Relaxed crystal structures

Sm2RhGe2 (C2/m), relaxed in r2SCAN:
{"group": "C2/m", "cell": {"a": 10.689, "b": 4.339, "c": 10.522, "beta": 117.51}, "sites": [["Sm", "4i", 0.0117, 0, 0.332], ["Sm", "4i", 0.1909, 0, 0.1179], ["Rh", "4i", 0.2699, 0, 0.6591], ["Ge", "4i", 0.3537, 0, 0.4429], ["Ge", "4i", 0.4847, 0, 0.1161]]}

Sm2FeGe4 (Amm2), relaxed in r2SCAN:
{"group": "Amm2", "cell": {"a": 4.108, "b": 4.257, "c": 16.383}, "sites": [["Sm", "2a", 0, 0, 0], ["Sm", "2b", 0.5, 0, 0.2107], ["Fe", "2a", 0, 0, 0.7963], ["Ge", "2a", 0, 0, 0.3609], ["Ge", "2a", 0, 0, 0.6517], ["Ge", "2b", 0.5, 0, 0.5551], ["Ge", "2b", 0.5, 0, 0.8642]]}

Sm2FeGe4 (Amm2), relaxed in PBEsol:
{"group": "Amm2", "cell": {"a": 4.12, "b": 4.208, "c": 15.645}, "sites": [["Sm", "2a", 0, 0, 0], ["Sm", "2b", 0.5, 0, 0.2059], ["Fe", "2a", 0, 0, 0.7971], ["Ge", "2a", 0, 0, 0.3595], ["Ge", "2a", 0, 0, 0.6505], ["Ge", "2b", 0.5, 0, 0.5417], ["Ge", "2b", 0.5, 0, 0.8602]]}

Sm2PtGe2 (C2/m), relaxed in r2SCAN:
{"group": "C2/m", "cell": {"a": 10.632, "b": 4.392, "c": 10.636, "beta": 118.14}, "sites": [["Sm", "4i", 0.0159, 0, 0.3319], ["Sm", "4i", 0.1911, 0, 0.1153], ["Pt", "4i", 0.2684, 0, 0.6647], ["Ge", "4i", 0.3563, 0, 0.4468], ["Ge", "4i", 0.4805, 0, 0.1129]]}

SmRhGe3 (I4mm), relaxed in r2SCAN:
{"group": "I4mm", "cell": {"a": 4.37, "c": 10.029}, "sites": [["Sm", "2a", 0, 0, 0], ["Rh", "2a", 0, 0, 0.6616], ["Ge", "2a", 0, 0, 0.4251], ["Ge", "4b", 0, 0.5, 0.2656]]}
